Relaxed surfaces of Zr5Sn3N (P63/mcm)

Miller indices refer to the conventional cell with roughly a = 8.5 Å, c = 5.8 Å. A slab's termination, or an adsorbate's site, needn't be the most stable one. Unless it was free, the lattice is the bulk crystal's, which may come from another functional.

A (10-10) slab (2 N, 6 Sn and 10 Zr atoms), relaxed in r2SCAN:
18
Lattice="5.7806 0 0 0 8.4512 0 0 0 20.9349" pbc="T T F"
Sn 1.445 2.53 7.457
Sn 4.335 5.921 7.457
Zr 0 0 8.009
Zr 2.89 0 8.009
Zr 4.335 3.282 8.873
Zr 1.445 5.169 8.873
Sn 4.335 0.762 10.467
Zr 1.445 2.437 10.467
N 0 4.226 10.467
N 2.89 4.226 10.467
Zr 4.335 6.014 10.467
Sn 1.445 7.689 10.467
Zr 4.335 3.282 12.062
Zr 1.445 5.169 12.062
Zr 0 0 12.926
Zr 2.89 0 12.926
Sn 1.445 2.53 13.477
Sn 4.335 5.921 13.477

A (10-10) slab with H added as an adsorbate (1 H, 2 N, 6 Sn and 10 Zr atoms), relaxed in r2SCAN with the first 12 atoms held:
19
Lattice="5.7806 0 0 0 8.4512 0 0 0 20.9349" pbc="T T F"
Sn 1.445 2.53 6.207
Sn 4.335 5.921 6.207
Zr 0 0 6.759
Zr 2.89 0 6.759
Zr 4.335 3.282 7.623
Zr 1.445 5.169 7.623
Sn 4.335 0.762 9.217
Zr 1.445 2.437 9.217
N 0 4.226 9.217
N 2.89 4.226 9.217
Zr 4.335 6.014 9.217
Sn 1.445 7.689 9.217
Zr 4.335 3.292 10.805
Zr 1.445 5.206 10.848
Zr 0.024 8.393 11.668
Zr 2.866 8.393 11.668
Sn 1.445 2.487 12.21
Sn 4.335 5.876 12.22
H 1.445 6.94 12.184
